Relaxed structures from a DFT study of S on O's site in Ta2O5 (C2/c)

They can include metastable forms and reference structures, such as a clean host or a free molecule. Learned potentials proposed many of the starting structures, and made any amorphous part.

A periodic cell (O119STa48), relaxed in r2SCAN:
168
Lattice="-12.8228 0 -0.0563 -3.7247 7.3006 -10.7666 -3.7247 -7.3006 -10.7666" pbc="T T T"
O -17.733 -0.306 -20.916
S -7.787 -0.03 -20.191
O -10.667 -0.305 -19.521
O -13.132 0.272 -19.007
O -15.953 -0.259 -18.728
O -12.083 -2.086 -18.18
O -18.425 0.354 -18.163
Ta -10.241 -1.188 -17.597
Ta -16.618 1.229 -17.584
O -14.852 1.967 -17.508
Ta -6.674 -1.16 -17.394
O -8.472 -0.507 -17.386
Ta -13.088 1.243 -17.446
O -17.652 -2.075 -16.865
O -11.253 0.36 -16.855
O -17.658 2.781 -16.89
O -7.33 -2.684 -16.275
O -13.76 -0.261 -16.327
O -7.347 2.162 -16.303
O -10.26 -2.17 -16.038
O -16.613 0.277 -16.012
O -10.237 2.72 -16.024
O -12.755 -2.775 -15.492
O -6.318 -0.339 -15.452
O -12.743 2.097 -15.49
Ta -10.913 -3.665 -14.911
Ta -17.31 -1.241 -14.925
Ta -10.904 1.213 -14.912
Ta -17.318 3.636 -14.943
O -9.135 -4.366 -14.825
O -15.535 -1.946 -14.834
Ta -13.763 -1.226 -14.762
O -9.13 0.505 -14.806
O -15.541 2.935 -14.844
Ta -13.762 3.636 -14.757
Ta -7.358 -3.664 -14.726
Ta -7.352 1.207 -14.725
O -11.922 -0.335 -14.178
O -11.919 4.526 -14.177
O -5.511 -2.781 -14.13
O -5.509 2.089 -14.146
O -14.438 -4.581 -13.644
O -8.023 -2.159 -13.607
O -14.433 0.276 -13.642
O -8.021 2.71 -13.617
O -14.413 5.13 -13.629
O -17.328 -5.139 -13.366
O -17.317 -0.273 -13.355
O -17.345 4.618 -13.395
O -10.911 -2.686 -13.347
O -10.909 2.171 -13.341
O -7.017 -4.52 -12.778
O -13.415 -2.07 -12.808
O -7.003 0.351 -12.784
O -13.418 2.784 -12.808
O -7.023 5.225 -12.803
Ta -11.586 -6.058 -12.222
O -9.822 -5.334 -12.16
Ta -5.171 -3.632 -12.199
O -16.221 -2.923 -12.159
Ta -11.568 -1.172 -12.242
Ta -5.162 1.24 -12.201
O -16.212 1.956 -12.161
Ta -11.579 3.677 -12.224
Ta -5.179 6.138 -12.216
Ta -8.056 -6.071 -12.085
Ta -14.434 -3.606 -12.083
O -9.796 -0.471 -12.142
Ta -14.436 1.244 -12.074
O -9.802 4.381 -12.142
Ta -14.432 6.115 -12.071
Ta -8.021 -1.185 -12.045
Ta -8.027 3.679 -12.048
O -12.603 -4.506 -11.485
O -6.187 -2.086 -11.458
O -12.595 0.357 -11.493
O -6.206 2.76 -11.466
O -12.59 5.214 -11.488
O -15.105 -5.119 -10.971
O -15.106 -0.262 -10.958
O -8.705 -2.677 -10.924
O -8.706 2.174 -10.93
O -15.12 4.653 -10.913
O -8.722 7.042 -10.941
O -11.543 -7.027 -10.661
O -11.567 -2.137 -10.664
O -11.579 2.707 -10.657
O -5.208 5.054 -10.725
O -5.174 -4.599 -10.62
O -5.165 0.276 -10.628
O -7.743 -5.197 -10.117
O -14.089 -2.768 -10.125
O -7.677 -0.334 -10.097
O -14.088 2.095 -10.127
O -7.691 4.53 -10.105
Ta -12.234 -3.624 -9.556
Ta -5.968 -6.022 -9.517
O -10.475 -4.357 -9.451
Ta -5.838 -1.222 -9.515
O -10.475 0.494 -9.451
Ta -12.248 1.208 -9.539
Ta -5.845 3.627 -9.526
O -10.475 5.349 -9.451
Ta -12.241 6.074 -9.533
Ta -14.982 -6.021 -9.384
O -4.064 -1.935 -9.423
Ta -15.113 -1.222 -9.387
Ta -8.702 1.209 -9.363
O -4.064 2.933 -9.422
Ta -15.105 3.629 -9.376
Ta -8.71 6.075 -9.369
Ta -8.716 -3.623 -9.346
O -13.207 -5.197 -8.785
O -6.861 -2.768 -8.776
O -13.273 -0.334 -8.805
O -6.861 2.095 -8.775
O -13.259 4.529 -8.798
O -2.954 -4.599 -8.226
O -9.382 -2.138 -8.237
O -2.961 0.276 -8.217
O -9.37 2.707 -8.244
O -2.918 5.056 -8.12
O -12.244 -2.676 -7.979
O -12.243 2.173 -7.972
O -5.83 4.653 -7.991
O -5.844 -5.117 -7.931
O -5.844 -0.261 -7.944
O -8.346 -4.507 -7.417
O -14.763 -2.087 -7.444
O -8.355 0.357 -7.409
O -14.743 2.759 -7.436
Ta -12.928 -1.185 -6.856
Ta -12.923 3.678 -6.853
Ta -6.515 -3.606 -6.819
O -11.154 -0.471 -6.759
Ta -6.513 1.244 -6.827
O -11.147 4.381 -6.759
O -4.728 -2.923 -6.742
Ta -9.381 -1.171 -6.66
O -4.737 1.956 -6.74
Ta -9.37 3.678 -6.678
Ta -2.955 -3.631 -6.646
Ta -2.965 1.241 -6.645
O -7.534 -2.07 -6.093
O -13.946 0.351 -6.117
O -7.531 2.785 -6.094
O -10.038 -2.687 -5.555
O -10.04 2.171 -5.561
O -3.632 -0.273 -5.547
O -12.927 -2.159 -5.295
O -6.517 0.277 -5.259
O -12.929 2.71 -5.284
O -2.617 -2.782 -4.715
O -9.029 -0.336 -4.724
O -2.618 2.089 -4.7
Ta -13.599 1.206 -4.177
O -5.416 -1.946 -4.068
Ta -7.187 -1.227 -4.14
O -11.821 0.506 -4.097
Ta -3.641 -1.24 -3.978
Ta -10.046 1.213 -3.99
O -1.809 -0.339 -3.394
O -8.207 2.097 -3.411
O -4.337 0.277 -2.89
O -7.19 -0.261 -2.575
O -9.697 0.36 -2.047
O -12.477 -0.508 -1.518
O -2.526 0.354 -0.74

A periodic cell (O119STa48, charge +2), relaxed in r2SCAN:
168
Lattice="-12.8228 0 -0.0563 -3.7247 7.3006 -10.7666 -3.7247 -7.3006 -10.7666" pbc="T T T"
O -17.704 -0.305 -20.866
S -7.647 -0.146 -20.626
O -10.61 -0.339 -19.555
O -13.101 0.267 -19.013
O -15.932 -0.26 -18.68
O -12.07 -2.089 -18.182
O -18.437 0.357 -18.187
Ta -10.226 -1.205 -17.613
O -8.431 -0.483 -17.603
Ta -16.595 1.225 -17.535
O -14.84 1.964 -17.485
Ta -6.654 -1.179 -17.379
Ta -13.075 1.227 -17.447
O -17.637 -2.085 -16.852
O -11.242 0.352 -16.861
O -17.649 2.777 -16.87
O -7.352 -2.671 -16.27
O -13.754 -0.266 -16.329
O -7.336 2.155 -16.29
O -10.227 -2.166 -16.048
O -16.606 0.273 -15.98
O -10.226 2.706 -16.034
O -12.74 -2.773 -15.493
O -6.314 -0.34 -15.45
O -12.744 2.108 -15.487
Ta -10.917 -3.668 -14.908
Ta -17.308 -1.263 -14.908
Ta -10.893 1.206 -14.934
Ta -17.31 3.647 -14.935
O -9.139 -4.373 -14.823
O -15.531 -1.955 -14.824
Ta -13.764 -1.228 -14.761
O -9.122 0.49 -14.838
O -15.548 2.943 -14.823
Ta -7.367 -3.673 -14.725
Ta -7.348 1.196 -14.711
Ta -13.761 3.634 -14.741
O -11.916 -0.332 -14.183
O -11.957 4.532 -14.157
O -5.51 -2.796 -14.127
O -5.511 2.123 -14.123
O -14.435 -4.575 -13.634
O -8.019 -2.167 -13.604
O -14.429 0.278 -13.645
O -8.046 2.688 -13.608
O -14.47 5.167 -13.583
O -17.342 -5.154 -13.362
O -10.906 -2.679 -13.351
O -17.242 4.7 -13.39
O -17.322 -0.281 -13.347
O -10.911 2.164 -13.346
O -7.028 -4.531 -12.778
O -13.405 -2.064 -12.808
O -6.999 0.342 -12.785
O -13.431 2.791 -12.799
O -7.066 5.192 -12.801
Ta -11.549 -1.143 -12.269
Ta -5.369 6.029 -12.261
Ta -11.594 -6.064 -12.204
O -9.831 -5.337 -12.157
Ta -5.164 -3.64 -12.201
O -16.216 -2.933 -12.153
O -9.78 -0.462 -12.153
Ta -5.16 1.229 -12.192
O -16.216 1.953 -12.156
Ta -11.582 3.635 -12.238
Ta -8.075 -6.079 -12.114
Ta -14.419 -3.586 -12.084
Ta -14.447 1.228 -12.067
O -9.825 4.377 -12.136
Ta -8.009 -1.198 -12.042
Ta -8.085 3.596 -12.005
Ta -14.349 6.063 -11.992
O -12.585 -4.494 -11.474
O -12.592 0.361 -11.497
O -6.232 2.733 -11.457
O -12.63 5.229 -11.492
O -6.183 -2.101 -11.45
O -15.061 -5.116 -10.952
O -15.109 -0.275 -10.961
O -8.703 -2.686 -10.922
O -8.75 2.124 -10.922
O -15.138 4.627 -10.898
O -8.716 7.039 -10.943
O -11.53 -2.101 -10.667
O -11.592 2.711 -10.651
O -5.299 5.032 -10.725
O -11.54 -7.04 -10.646
O -5.142 -4.631 -10.63
O -5.163 0.271 -10.613
O -7.723 -5.205 -10.118
O -14.072 -2.765 -10.118
O -7.68 -0.351 -10.085
O -14.096 2.086 -10.119
O -7.722 4.489 -10.098
Ta -6.034 -6.016 -9.564
Ta -12.181 -3.557 -9.584
Ta -5.831 -1.225 -9.51
Ta -12.266 1.204 -9.533
Ta -5.869 3.58 -9.507
Ta -12.228 6.081 -9.479
O -10.457 -4.366 -9.449
O -4.063 -1.952 -9.416
Ta -15.119 -1.23 -9.382
O -10.495 0.471 -9.438
O -4.072 2.927 -9.418
O -10.468 5.339 -9.448
Ta -8.705 6.061 -9.375
Ta -14.835 -5.94 -9.341
Ta -8.719 -3.598 -9.328
Ta -8.727 1.163 -9.331
Ta -15.117 3.61 -9.35
O -13.143 -5.177 -8.77
O -6.852 -2.786 -8.774
O -13.279 -0.339 -8.798
O -6.878 2.061 -8.767
O -13.247 4.526 -8.79
O -2.994 -4.658 -8.213
O -9.387 -2.14 -8.225
O -2.959 0.273 -8.22
O -9.371 2.687 -8.234
O -2.904 5.077 -8.129
O -5.819 -5.165 -7.962
O -12.226 -2.666 -7.976
O -12.247 2.165 -7.965
O -5.843 4.604 -7.977
O -5.85 -0.28 -7.928
O -8.328 -4.522 -7.424
O -14.764 -2.116 -7.447
O -8.364 0.341 -7.394
O -14.747 2.764 -7.431
Ta -12.934 -1.187 -6.858
Ta -6.519 -3.618 -6.83
Ta -6.513 1.228 -6.816
Ta -12.906 3.671 -6.846
O -11.137 4.376 -6.752
O -4.725 -2.945 -6.747
O -11.16 -0.469 -6.738
Ta -2.967 1.245 -6.651
O -4.743 1.949 -6.741
Ta -9.359 3.668 -6.672
Ta -2.959 -3.645 -6.631
Ta -9.395 -1.176 -6.634
O -7.537 -2.097 -6.087
O -13.959 0.341 -6.113
O -7.534 2.775 -6.087
O -3.662 -0.287 -5.581
O -10.057 -2.685 -5.533
O -10.05 2.165 -5.542
O -12.936 -2.163 -5.296
O -12.921 2.689 -5.279
O -6.524 0.268 -5.245
O -2.624 -2.785 -4.707
O -9.036 -0.343 -4.713
O -2.629 2.083 -4.705
Ta -13.606 1.199 -4.177
O -5.437 -1.968 -4.077
Ta -7.202 -1.226 -4.132
Ta -3.679 -1.24 -4.024
O -11.839 0.48 -4.001
Ta -10.056 1.214 -3.971
O -1.829 -0.352 -3.396
O -8.214 2.092 -3.4
O -4.357 0.257 -2.91
O -7.21 -0.27 -2.563
O -9.728 0.36 -2.007
O -12.643 -0.382 -0.804
O -2.543 0.343 -0.758

A periodic cell (O119STa48, charge +4), relaxed in r2SCAN:
168
Lattice="-12.8228 0 -0.0563 -3.7247 7.3006 -10.7666 -3.7247 -7.3006 -10.7666" pbc="T T T"
O -17.87 -0.346 -20.861
S -8.706 -0.757 -20.087
O -10.259 -0.38 -19.613
O -12.881 0.263 -19.037
O -15.992 -0.26 -18.733
O -12.043 -2.068 -18.186
O -18.462 0.366 -18.201
O -14.814 1.912 -17.557
Ta -10.231 -1.279 -17.456
O -8.443 -0.526 -17.455
Ta -16.589 1.215 -17.538
Ta -6.644 -1.196 -17.357
Ta -13.036 1.232 -17.439
O -17.63 -2.063 -16.863
O -11.208 0.32 -16.854
O -17.645 2.765 -16.895
O -13.732 -0.286 -16.362
O -7.336 -2.709 -16.283
O -7.337 2.152 -16.294
O -16.58 0.286 -15.98
O -10.231 2.707 -16.047
O -10.183 -2.187 -15.909
O -12.718 -2.777 -15.486
O -12.735 2.081 -15.525
O -6.296 -0.337 -15.443
Ta -17.289 -1.231 -14.909
Ta -10.872 1.238 -14.909
O -15.557 2.924 -14.86
Ta -17.321 3.637 -14.943
O -9.148 -4.409 -14.794
Ta -10.937 -3.72 -14.845
O -15.523 -1.948 -14.845
Ta -13.758 -1.223 -14.771
O -9.115 0.499 -14.808
Ta -13.771 3.616 -14.759
Ta -7.396 -3.682 -14.721
Ta -7.341 1.2 -14.713
O -11.908 -0.33 -14.186
O -11.956 4.51 -14.167
O -5.503 -2.78 -14.143
O -5.507 2.103 -14.131
O -14.421 0.28 -13.665
O -14.44 -4.591 -13.634
O -8.005 -2.154 -13.616
O -8.015 2.713 -13.606
O -14.466 5.13 -13.647
O -17.336 -5.13 -13.388
O -10.92 -2.712 -13.304
O -17.311 -0.267 -13.337
O -10.901 2.184 -13.335
O -17.338 4.608 -13.34
O -7.024 -4.529 -12.782
O -13.41 -2.075 -12.814
O -6.995 0.37 -12.764
O -13.422 2.784 -12.814
O -7.009 5.24 -12.796
Ta -5.143 -3.559 -12.29
Ta -11.555 -1.119 -12.296
Ta -11.616 -6.079 -12.204
O -9.847 -5.373 -12.158
O -16.202 -2.897 -12.203
O -9.786 -0.449 -12.167
Ta -5.153 1.254 -12.194
O -16.211 1.959 -12.168
Ta -11.593 3.674 -12.213
Ta -8.079 -6.095 -12.144
Ta -14.416 -3.602 -12.08
Ta -14.441 1.233 -12.085
O -9.806 4.381 -12.114
Ta -14.466 6.081 -12.081
Ta -8.016 -1.182 -12.05
Ta -8.033 3.676 -12.047
O -12.593 -4.491 -11.476
O -6.178 -2.091 -11.463
O -12.599 0.369 -11.502
O -12.632 5.229 -11.482
O -6.132 2.876 -11.437
O -15.11 -0.268 -10.973
O -15.099 -5.136 -10.939
O -8.71 -2.664 -10.932
O -8.65 2.183 -10.894
O -15.143 4.622 -10.936
O -8.661 7.03 -10.918
O -11.524 -2.05 -10.658
O -11.612 -7.022 -10.619
O -4.992 -4.544 -10.649
O -5.189 0.311 -10.608
O -11.597 2.717 -10.646
O -5.192 5.489 -10.473
O -7.757 -5.166 -10.141
O -14.08 -2.764 -10.13
O -7.691 -0.343 -10.086
O -14.11 2.097 -10.125
O -7.641 4.536 -10.082
Ta -6.016 -5.756 -9.691
Ta -12.177 -3.488 -9.619
O -10.478 -4.354 -9.465
Ta -5.841 -1.205 -9.505
O -10.509 0.49 -9.464
Ta -12.292 1.213 -9.54
Ta -5.947 3.502 -9.462
O -10.51 5.34 -9.472
Ta -12.304 6.075 -9.543
O -4.075 -1.933 -9.431
Ta -15.131 -1.214 -9.393
O -4.107 2.996 -9.444
Ta -15.135 3.627 -9.374
Ta -8.782 6.012 -9.377
Ta -14.773 -5.939 -9.325
Ta -8.767 -3.538 -9.315
Ta -8.754 1.165 -9.349
O -13.175 -5.16 -8.812
O -6.862 -2.776 -8.788
O -13.289 -0.338 -8.798
O -13.271 4.519 -8.805
O -6.852 2.028 -8.737
O -3.063 -4.719 -8.233
O -9.413 -2.093 -8.239
O -2.97 0.281 -8.229
O -9.337 2.706 -8.234
O -2.906 5.143 -8.176
O -5.842 -5.139 -7.983
O -12.242 -2.676 -7.968
O -12.257 2.172 -7.965
O -5.86 -0.291 -7.908
O -5.891 4.549 -7.921
O -14.775 -2.132 -7.46
O -8.344 -4.497 -7.43
O -8.373 0.357 -7.388
O -14.768 2.788 -7.442
Ta -12.954 -1.196 -6.855
Ta -12.899 3.707 -6.897
Ta -6.529 -3.594 -6.832
O -4.726 -2.946 -6.756
Ta -6.52 1.198 -6.765
O -11.123 4.384 -6.781
Ta -2.972 -3.67 -6.667
O -11.178 -0.476 -6.741
Ta -2.975 1.25 -6.656
O -4.755 1.937 -6.731
Ta -9.351 3.657 -6.654
Ta -9.411 -1.156 -6.617
O -7.542 -2.084 -6.091
O -13.956 0.364 -6.129
O -7.518 2.776 -6.062
O -10.048 -2.703 -5.555
O -3.651 -0.288 -5.568
O -10.039 2.171 -5.545
O -12.962 -2.15 -5.274
O -12.896 2.758 -5.291
O -6.52 0.26 -5.195
O -2.633 -2.802 -4.726
O -9.043 -0.349 -4.71
O -2.625 2.094 -4.713
Ta -13.576 1.299 -4.251
O -5.454 -2.002 -4.083
Ta -7.224 -1.247 -4.109
O -11.845 0.492 -4.085
Ta -3.711 -1.289 -4.038
Ta -10.079 1.202 -3.971
O -1.808 -0.316 -3.441
O -8.225 2.057 -3.383
O -4.353 0.239 -2.926
O -7.216 -0.302 -2.533
O -9.729 0.346 -2.025
Ta -1.482 -1.059 -1.699
O -12.541 -0.475 -1.375
O -2.495 0.425 -0.791

A periodic cell (O119STa48, charge -2), relaxed in r2SCAN:
168
Lattice="-12.8228 0 -0.0563 -3.7247 7.3006 -10.7666 -3.7247 -7.3006 -10.7666" pbc="T T T"
O -17.698 -0.303 -20.911
S -7.781 -0.13 -20.166
O -10.697 -0.304 -19.521
O -13.147 0.273 -19.002
O -15.951 -0.268 -18.72
O -12.104 -2.097 -18.178
O -18.43 0.353 -18.165
Ta -10.236 -1.179 -17.638
Ta -16.619 1.228 -17.602
O -14.853 1.969 -17.507
Ta -6.68 -1.161 -17.395
O -8.477 -0.502 -17.374
Ta -13.087 1.238 -17.442
O -17.64 -2.081 -16.871
O -11.26 0.357 -16.859
O -17.66 2.774 -16.885
O -7.329 -2.684 -16.269
O -13.765 -0.261 -16.316
O -7.35 2.165 -16.292
O -10.276 -2.177 -16.061
O -16.614 0.277 -16.022
O -10.235 2.708 -16.026
O -12.765 -2.787 -15.494
O -6.313 -0.337 -15.459
O -12.749 2.098 -15.479
Ta -10.899 -3.654 -14.93
Ta -17.307 -1.241 -14.941
Ta -10.912 1.206 -14.919
Ta -17.318 3.627 -14.944
O -9.129 -4.373 -14.836
O -15.533 -1.948 -14.836
Ta -13.759 -1.234 -14.755
O -9.136 0.499 -14.802
O -15.54 2.928 -14.83
Ta -7.351 -3.671 -14.725
Ta -7.36 1.199 -14.716
Ta -13.77 3.648 -14.736
O -11.92 -0.347 -14.178
O -11.905 4.516 -14.172
O -5.51 -2.779 -14.146
O -5.508 2.083 -14.143
O -14.435 -4.59 -13.642
O -8.029 -2.169 -13.608
O -14.43 0.266 -13.63
O -8.017 2.702 -13.609
O -14.396 5.126 -13.604
O -17.318 -5.136 -13.373
O -10.906 -2.693 -13.35
O -17.318 -0.28 -13.363
O -17.337 4.615 -13.397
O -10.912 2.157 -13.339
O -7.007 -4.526 -12.78
O -13.415 -2.084 -12.807
O -7.002 0.339 -12.789
O -13.416 2.776 -12.796
O -7.028 5.22 -12.796
Ta -11.58 -6.063 -12.224
O -9.813 -5.334 -12.16
Ta -5.167 -3.63 -12.213
O -16.21 -2.914 -12.166
Ta -11.566 -1.188 -12.239
Ta -5.157 1.227 -12.206
O -16.207 1.949 -12.165
Ta -11.575 3.669 -12.222
Ta -5.166 6.134 -12.22
Ta -8.046 -6.072 -12.059
Ta -14.439 -3.62 -12.072
O -9.797 -0.481 -12.137
Ta -14.433 1.239 -12.063
O -9.8 4.372 -12.146
Ta -8.02 -1.2 -12.042
Ta -8.022 3.679 -12.038
Ta -14.433 6.124 -12.027
O -12.599 -4.516 -11.483
O -6.184 -2.081 -11.466
O -12.589 0.345 -11.492
O -6.22 2.734 -11.476
O -12.568 5.205 -11.488
O -15.12 -5.128 -10.975
O -8.703 -2.686 -10.923
O -15.104 -0.269 -10.948
O -8.716 2.163 -10.929
O -15.106 4.655 -10.889
O -8.718 7.032 -10.946
O -11.521 -7.028 -10.665
O -11.573 -2.153 -10.663
O -11.569 2.693 -10.654
O -5.205 5.02 -10.743
O -5.179 -4.581 -10.63
O -5.157 0.264 -10.629
O -7.74 -5.206 -10.109
O -14.094 -2.778 -10.119
O -7.672 -0.342 -10.098
O -14.076 2.079 -10.121
O -7.696 4.52 -10.1
Ta -12.237 -3.652 -9.55
Ta -5.899 -6.039 -9.525
O -10.472 -4.369 -9.451
Ta -5.835 -1.234 -9.522
O -10.472 0.472 -9.451
Ta -12.242 1.199 -9.537
Ta -5.839 3.61 -9.548
Ta -12.247 6.073 -9.535
Ta -15.041 -6.031 -9.373
Ta -8.705 -3.654 -9.35
O -4.061 -1.948 -9.422
Ta -15.109 -1.234 -9.378
Ta -8.703 1.199 -9.362
O -4.061 2.91 -9.421
Ta -15.107 3.609 -9.353
O -10.473 5.357 -9.45
Ta -8.699 6.074 -9.364
O -13.205 -5.205 -8.788
O -6.853 -2.777 -8.78
O -13.272 -0.342 -8.802
O -6.867 2.08 -8.779
O -13.247 4.517 -8.799
O -2.939 -4.578 -8.212
O -9.373 -2.154 -8.236
O -2.965 0.264 -8.214
O -9.375 2.692 -8.245
O -2.913 5.011 -8.096
O -12.241 -2.686 -7.977
O -5.84 -0.268 -7.951
O -12.228 2.162 -7.971
O -5.839 4.656 -8.011
O -5.827 -5.123 -7.929
O -8.346 -4.515 -7.416
O -14.76 -2.08 -7.432
O -8.354 0.345 -7.409
O -14.722 2.731 -7.424
Ta -12.923 -1.199 -6.858
Ta -12.923 3.677 -6.861
Ta -6.504 -3.621 -6.828
O -11.146 -0.48 -6.762
Ta -6.51 1.238 -6.836
O -11.144 4.37 -6.754
O -4.733 -2.914 -6.735
Ta -9.377 -1.188 -6.662
O -4.736 1.951 -6.735
Ta -9.367 3.669 -6.677
Ta -2.954 -3.627 -6.626
Ta -2.964 1.228 -6.638
O -7.531 -2.083 -6.093
O -13.941 0.339 -6.111
O -7.53 2.774 -6.103
O -10.034 2.156 -5.561
O -10.04 -2.691 -5.548
O -3.627 -0.279 -5.537
O -12.916 -2.17 -5.293
O -6.512 0.267 -5.269
O -12.925 2.703 -5.288
O -2.612 -2.777 -4.695
O -9.023 -0.346 -4.721
O -2.612 2.083 -4.701
Ta -13.585 1.2 -4.183
O -5.412 -1.947 -4.064
Ta -7.186 -1.235 -4.146
O -11.809 0.498 -4.095
Ta -3.639 -1.239 -3.959
Ta -10.034 1.206 -3.981
O -1.807 -0.337 -3.385
O -8.197 2.097 -3.419
O -4.326 0.277 -2.874
O -7.18 -0.262 -2.583
O -9.684 0.357 -2.041
O -12.47 -0.5 -1.512
O -2.51 0.35 -0.728

A periodic cell (O119STa48, charge +1, atomic moments summing to 0.7 μB), relaxed in r2SCAN:
168
Lattice="-12.8228 0 -0.0563 -3.7247 7.3006 -10.7666 -3.7247 -7.3006 -10.7666" pbc="T T T"
O -17.746 -0.301 -20.903
S -7.791 -0.076 -20.19
O -10.659 -0.301 -19.529
O -13.127 0.276 -19.01
O -15.959 -0.255 -18.723
O -12.076 -2.078 -18.18
O -18.437 0.355 -18.17
Ta -10.243 -1.19 -17.605
Ta -16.611 1.219 -17.56
O -8.441 -0.485 -17.528
O -14.853 1.966 -17.502
Ta -6.647 -1.179 -17.367
Ta -13.087 1.244 -17.448
O -17.642 -2.081 -16.851
O -11.251 0.365 -16.86
O -17.659 2.776 -16.894
O -7.35 -2.675 -16.264
O -13.763 -0.258 -16.33
O -7.347 2.159 -16.305
O -10.237 -2.156 -16.043
O -16.611 0.273 -15.995
O -10.24 2.73 -16.023
O -12.745 -2.763 -15.493
O -12.747 2.106 -15.493
O -6.318 -0.34 -15.445
Ta -10.918 -3.659 -14.909
Ta -17.307 -1.249 -14.907
Ta -10.904 1.222 -14.918
Ta -17.317 3.633 -14.95
O -9.14 -4.364 -14.82
O -15.532 -1.949 -14.822
Ta -13.765 -1.217 -14.763
O -9.131 0.502 -14.831
O -15.542 2.937 -14.845
Ta -13.765 3.642 -14.755
Ta -7.365 -3.668 -14.716
Ta -7.355 1.21 -14.722
O -11.923 -0.328 -14.179
O -11.936 4.537 -14.171
O -5.511 -2.787 -14.119
O -5.512 2.093 -14.144
O -14.442 -4.571 -13.641
O -8.023 -2.16 -13.6
O -14.433 0.283 -13.643
O -8.033 2.705 -13.618
O -14.444 5.145 -13.621
O -17.335 -5.142 -13.36
O -17.332 4.627 -13.404
O -10.911 -2.675 -13.349
O -17.319 -0.274 -13.344
O -10.915 2.178 -13.344
O -7.024 -4.525 -12.771
O -13.415 -2.064 -12.807
O -7.004 0.353 -12.784
O -13.426 2.794 -12.807
O -7.039 5.219 -12.814
Ta -11.56 -1.149 -12.258
Ta -11.593 -6.057 -12.215
O -9.827 -5.335 -12.161
Ta -5.172 -3.635 -12.196
Ta -5.164 1.245 -12.198
O -16.215 1.96 -12.16
Ta -11.589 3.679 -12.223
Ta -5.213 6.118 -12.239
Ta -8.069 -6.082 -12.104
Ta -14.428 -3.587 -12.086
O -16.224 -2.928 -12.15
O -9.791 -0.458 -12.148
Ta -14.441 1.248 -12.072
O -9.812 4.386 -12.143
Ta -14.438 6.113 -12.059
Ta -8.017 -1.18 -12.043
Ta -8.042 3.673 -12.046
O -12.609 -4.498 -11.479
O -12.595 0.363 -11.497
O -6.213 2.762 -11.467
O -12.606 5.223 -11.484
O -6.19 -2.095 -11.45
O -15.107 -5.129 -10.973
O -15.109 -0.261 -10.962
O -8.717 -2.666 -10.92
O -8.716 2.171 -10.93
O -15.12 4.647 -10.905
O -8.723 7.045 -10.942
O -11.553 -7.024 -10.653
O -11.559 -2.114 -10.668
O -11.586 2.713 -10.655
O -5.231 5.064 -10.728
O -5.16 -4.619 -10.615
O -5.17 0.281 -10.623
O -7.769 -5.181 -10.118
O -14.092 -2.766 -10.124
O -7.68 -0.332 -10.094
O -14.092 2.096 -10.124
O -7.703 4.528 -10.106
Ta -12.216 -3.577 -9.572
Ta -6.068 -5.97 -9.523
Ta -5.839 -1.214 -9.513
O -10.48 0.494 -9.45
Ta -12.253 1.211 -9.539
Ta -5.853 3.622 -9.529
Ta -12.246 6.072 -9.527
Ta -14.89 -5.968 -9.373
O -10.479 -4.352 -9.449
O -4.068 -1.934 -9.421
Ta -15.12 -1.213 -9.386
Ta -8.709 1.209 -9.36
O -4.068 2.939 -9.42
Ta -15.109 3.627 -9.367
O -10.479 5.351 -9.449
Ta -8.714 6.073 -9.371
Ta -8.742 -3.578 -9.327
O -13.188 -5.18 -8.78
O -6.866 -2.767 -8.774
O -13.278 -0.332 -8.805
O -6.865 2.094 -8.774
O -13.254 4.528 -8.792
O -2.976 -4.618 -8.228
O -9.399 -2.115 -8.23
O -2.965 0.281 -8.218
O -9.371 2.712 -8.242
O -2.904 5.068 -8.115
O -12.241 -2.665 -7.979
O -12.242 2.171 -7.968
O -5.838 4.647 -7.994
O -5.849 -5.13 -7.925
O -5.85 -0.262 -7.936
O -8.348 -4.499 -7.419
O -14.768 -2.095 -7.449
O -8.362 0.364 -7.401
O -14.744 2.763 -7.431
Ta -12.94 -1.179 -6.856
Ta -12.915 3.672 -6.852
Ta -6.53 -3.587 -6.812
Ta -6.517 1.246 -6.824
O -11.144 4.386 -6.755
O -4.733 -2.927 -6.748
O -11.166 -0.458 -6.749
O -4.742 1.96 -6.737
Ta -9.368 3.68 -6.675
Ta -2.962 -3.634 -6.645
Ta -9.397 -1.149 -6.64
Ta -2.97 1.246 -6.644
O -7.542 -2.064 -6.09
O -13.953 0.353 -6.115
O -7.531 2.794 -6.091
O -3.64 -0.275 -5.556
O -10.042 2.178 -5.554
O -10.046 -2.676 -5.549
O -12.935 -2.16 -5.299
O -6.525 0.283 -5.254
O -12.925 2.705 -5.279
O -2.624 -2.787 -4.723
O -9.034 -0.328 -4.719
O -2.623 2.092 -4.698
Ta -13.602 1.208 -4.176
O -5.425 -1.948 -4.076
Ta -7.192 -1.218 -4.134
O -11.827 0.502 -4.067
Ta -3.649 -1.248 -3.993
Ta -10.054 1.222 -3.98
O -1.817 -0.341 -3.399
O -8.21 2.105 -3.406
O -4.346 0.273 -2.905
O -7.195 -0.258 -2.568
O -9.706 0.365 -2.038
O -12.516 -0.487 -1.37
O -2.521 0.354 -0.73
